Relaxed structures: R-3c Ti2O3(11-20) on Fm-3m CaO(100)

2 cells of Ti2O3(11-20) on 7 of CaO(100), with [2-201] along [01-3]; the film is strained by +2.7% and −3.2% in the plane and +0.5% along its normal. The learned potential PET-MAD placed the film on the substrate, for up to three pairs of terminations. DFT then relaxed up to 6 Å on each side of the interface, with the rest of the substrate held and the rest of the film rigid, and the same atoms of each slab alone.

The interface (56 Ca, 116 O and 40 Ti atoms), relaxed in r2SCAN+rVV10:
212
Lattice="3.3892 6.7783 0 -10.1675 3.3892 0 0 0 44.8" pbc="T T F"
Ca -1.694 1.692 6.91
O -6.779 3.386 6.941
O -3.39 3.386 6.941
O -0.001 3.386 6.941
Ca -8.472 5.081 6.91
Ca -5.083 5.081 6.91
Ca -1.694 5.081 6.91
Ca 1.696 5.081 6.91
O -6.779 6.775 6.941
O -3.39 6.775 6.941
O -0.001 6.775 6.941
O 3.389 6.775 6.941
Ca -5.083 8.47 6.91
Ca -1.694 8.47 6.91
O -5.085 1.694 9.285
O -1.695 1.694 9.285
Ca -6.778 3.388 9.276
Ca -3.389 3.388 9.276
Ca 0.001 3.388 9.276
O -8.474 5.084 9.285
O -5.085 5.084 9.285
O -1.695 5.084 9.285
O 1.694 5.084 9.285
Ca -6.778 6.777 9.276
Ca -3.389 6.777 9.276
Ca 0.001 6.777 9.276
Ca 3.39 6.777 9.276
O -5.085 8.473 9.285
O 0 0 11.667
Ca -5.084 1.695 11.667
Ca -1.695 1.695 11.667
O -6.778 3.389 11.667
O -3.389 3.389 11.667
O 0 3.389 11.667
Ca -8.473 5.084 11.667
Ca -5.084 5.084 11.667
Ca -1.695 5.084 11.667
Ca 1.695 5.084 11.667
O -6.778 6.778 11.667
O -3.389 6.778 11.667
O 0 6.778 11.667
Ca -5.084 8.473 11.667
Ca 0 0 14.064
O -5.084 1.695 14.064
O -1.695 1.695 14.064
Ca -6.778 3.389 14.064
Ca -3.389 3.389 14.064
Ca 0 3.389 14.064
O -8.473 5.084 14.064
O -5.084 5.084 14.064
O -1.695 5.084 14.064
O 1.695 5.084 14.064
Ca -6.778 6.778 14.064
Ca -3.389 6.778 14.064
Ca 0 6.778 14.064
O -5.084 8.473 14.064
O 0 0 16.46
Ca -5.084 1.695 16.46
Ca -1.695 1.695 16.46
O -6.778 3.389 16.46
O -3.389 3.389 16.46
O 0 3.389 16.46
Ca -8.473 5.084 16.46
Ca -5.084 5.084 16.46
Ca -1.695 5.084 16.46
Ca 1.695 5.084 16.46
O -6.778 6.778 16.46
O -3.389 6.778 16.46
O 0 6.778 16.46
Ca -5.084 8.473 16.46
Ca 0 0 18.857
O -5.084 1.695 18.857
O -1.695 1.695 18.857
Ca -6.778 3.389 18.857
Ca -3.389 3.389 18.857
Ca 0 3.389 18.857
O -8.473 5.084 18.857
O -5.084 5.084 18.857
O -1.695 5.084 18.857
O 1.695 5.084 18.857
Ca -6.778 6.778 18.857
Ca -3.389 6.778 18.857
Ca 0 6.778 18.857
O -5.084 8.473 18.857
Ca -1.709 1.678 21.186
Ca -8.46 5.099 21.186
Ca -5.094 5.099 21.217
Ca -1.695 5.077 21.247
O -3.388 6.779 21.189
Ca -5.082 8.479 21.244
Ca -1.683 8.459 21.221
O -0.008 0.072 21.335
O -3.353 3.34 21.252
O 0.006 3.313 21.338
O -6.815 3.44 21.251
Ca 1.693 5.082 21.329
O -6.825 6.772 21.26
O 0.047 6.784 21.264
O -5.08 5.104 23.432
O -1.697 8.463 23.437
O -1.77 4.989 23.468
O -5.007 8.562 23.466
O 1.697 5.072 23.642
Ca -3.39 6.784 23.566
Ca -6.677 3.345 23.677
Ca -3.502 3.448 23.675
Ca -0.039 3.518 23.791
Ca -6.656 6.803 23.838
Ca -6.74 10.029 23.777
Ca -0.122 6.748 23.853
O -1.743 1.502 24.535
O -8.401 5.224 24.522
O -9.89 3.532 26.041
O -0.706 6.01 25.976
O -6.03 7.448 25.975
O -0.241 3.165 26.05
O -4.798 2.021 26.212
O -5.322 4.633 26.191
Ti -1.241 1.453 26.397
Ti -8.887 5.244 26.392
Ti -4.784 6.346 26.807
Ti -1.96 7.094 26.821
Ti 0.383 4.737 26.898
Ti -7.115 8.735 26.891
Ti -6.288 3.04 27.098
Ti -3.841 3.624 27.103
O -3.094 5.38 27.62
O 1.469 6.422 27.598
O -8.201 7.04 27.594
O -3.65 8.068 27.619
O -2.453 2.448 27.747
O -7.672 4.228 27.738
O 0.022 1.648 28.243
O -5.067 3.335 28.567
O -0.5 4.545 28.618
O -5.599 6.26 28.616
O -1.141 7.19 28.624
O -6.236 8.911 28.614
Ti -1.182 2.751 29.294
Ti -8.94 3.925 29.291
Ti 0.515 6.198 29.292
Ti -7.251 7.257 29.287
Ti -3.721 2.1 29.424
Ti -6.408 4.574 29.421
Ti -2.106 5.551 29.365
Ti -4.635 7.899 29.361
O -2.133 1.103 30.147
O -7.338 2.872 30.118
O -2.789 3.8 30.122
O -7.994 5.575 30.146
O 1.716 5.032 30.328
O -3.37 6.726 30.329
O -0.815 5.888 30.945
O -5.923 7.566 30.943
O -4.742 1.991 31.142
O -0.301 2.987 31.112
O -9.825 3.689 31.11
O -5.385 4.683 31.141
Ti -1.266 1.303 31.875
Ti -6.349 2.998 31.875
Ti -3.777 3.679 31.875
Ti 0.428 4.692 31.918
Ti -8.861 5.373 31.875
Ti -4.656 6.386 31.918
Ti -2.082 7.068 31.918
Ti -7.166 8.763 31.918
O -3.05 5.378 32.684
O 1.396 6.38 32.684
O -8.134 7.073 32.684
O -3.688 8.074 32.684
O -2.521 2.488 32.914
O -7.605 4.183 32.914
O 0.021 1.641 33.464
O -5.063 3.335 33.464
O -0.46 4.482 33.662
O -5.544 6.177 33.662
O -1.196 7.273 33.665
O -6.279 8.967 33.665
Ti -2.055 5.506 34.379
Ti 0.402 6.248 34.379
Ti -7.139 7.201 34.379
Ti -4.682 7.942 34.379
Ti -3.823 2.14 34.507
Ti -1.218 2.833 34.508
Ti -8.907 3.835 34.507
Ti -6.302 4.527 34.508
O -2.202 1.154 35.26
O -7.286 2.849 35.26
O -2.841 3.822 35.26
O -7.925 5.516 35.26
O 1.717 5.029 35.358
O -3.367 6.724 35.358
O -0.827 5.876 36.006
O -5.91 7.571 36.006
O -4.804 2.01 36.28
O -0.239 2.963 36.286
O -9.888 3.705 36.28
O -5.323 4.658 36.286
Ti 0.529 4.742 36.875
Ti -4.555 6.437 36.875
Ti -2.179 7.012 36.871
Ti -7.263 8.707 36.871
Ti -1.423 1.319 37.041
Ti -6.507 3.013 37.041
Ti -3.617 3.658 37.04
Ti -8.7 5.353 37.04
O -3.092 5.375 37.691
O 1.442 6.375 37.695
O -8.176 7.07 37.691
O -3.642 8.069 37.695
O -2.522 2.487 37.932
O -7.606 4.182 37.932

The strained slab of R-3c Ti2O3(11-20) alone (60 O and 40 Ti atoms), relaxed in r2SCAN+rVV10:
100
Lattice="3.3892 6.7783 0 -10.1675 3.3892 0 0 0 25.6" pbc="T T F"
O -0.827 5.878 6.827
O -5.911 7.572 6.827
O -4.814 1.983 6.979
O -0.23 2.994 6.979
O -9.897 3.678 6.979
O -5.313 4.688 6.979
Ti 0.31 4.691 7.64
Ti -4.774 6.386 7.64
Ti -1.964 7.064 7.64
Ti -7.048 8.758 7.64
Ti -1.161 1.378 7.805
Ti -6.245 3.073 7.805
Ti -3.882 3.599 7.805
Ti -8.966 5.293 7.805
O -3.119 5.367 8.465
O 1.465 6.388 8.465
O -8.203 7.062 8.465
O -3.619 8.082 8.465
O -2.522 2.488 8.711
O -7.605 4.183 8.711
O 0.02 1.641 9.353
O -5.064 3.336 9.353
O -0.518 4.544 9.451
O -5.602 6.239 9.451
O -1.136 7.211 9.451
O -6.22 8.906 9.451
Ti -2.131 5.58 10.184
Ti 0.477 6.175 10.184
Ti -7.215 7.275 10.184
Ti -4.607 7.869 10.184
Ti -3.773 2.121 10.301
Ti -1.271 2.856 10.301
Ti -8.856 3.816 10.301
Ti -6.355 4.551 10.301
O -2.175 1.117 11.027
O -7.258 2.812 11.027
O -2.869 3.86 11.028
O -7.953 5.554 11.028
O 1.715 5.03 11.217
O -3.369 6.725 11.217
O -0.827 5.878 11.807
O -5.911 7.573 11.807
O -4.739 1.992 12.038
O -0.304 2.986 12.038
O -9.823 3.686 12.038
O -5.388 4.68 12.038
Ti -1.266 1.302 12.773
Ti -6.35 2.996 12.773
Ti -3.778 3.677 12.773
Ti 0.427 4.69 12.816
Ti -8.861 5.372 12.773
Ti -4.656 6.385 12.816
Ti -2.083 7.067 12.816
Ti -7.166 8.761 12.816
O -3.051 5.377 13.582
O 1.396 6.378 13.582
O -8.134 7.071 13.582
O -3.688 8.073 13.582
O -2.521 2.486 13.812
O -7.605 4.181 13.812
O 0.021 1.639 14.362
O -5.063 3.334 14.362
O -0.46 4.48 14.56
O -5.544 6.175 14.56
O -1.196 7.271 14.563
O -6.28 8.966 14.563
Ti -2.056 5.505 15.277
Ti 0.401 6.246 15.277
Ti -7.14 7.199 15.277
Ti -4.682 7.941 15.277
Ti -3.823 2.139 15.405
Ti -1.218 2.831 15.406
Ti -8.907 3.833 15.405
Ti -6.302 4.526 15.406
O -2.202 1.152 16.158
O -7.286 2.847 16.158
O -2.841 3.82 16.158
O -7.925 5.515 16.158
O 1.716 5.028 16.256
O -3.367 6.722 16.256
O -0.827 5.874 16.904
O -5.911 7.569 16.904
O -4.804 2.009 17.178
O -0.24 2.962 17.184
O -9.888 3.703 17.178
O -5.323 4.656 17.184
Ti 0.528 4.741 17.773
Ti -4.556 6.435 17.773
Ti -2.179 7.01 17.768
Ti -7.263 8.705 17.768
Ti -1.423 1.317 17.939
Ti -6.507 3.011 17.939
Ti -3.617 3.656 17.938
Ti -8.701 5.351 17.938
O -3.092 5.374 18.589
O 1.442 6.373 18.593
O -8.176 7.068 18.589
O -3.642 8.068 18.593
O -2.522 2.486 18.83
O -7.606 4.181 18.83
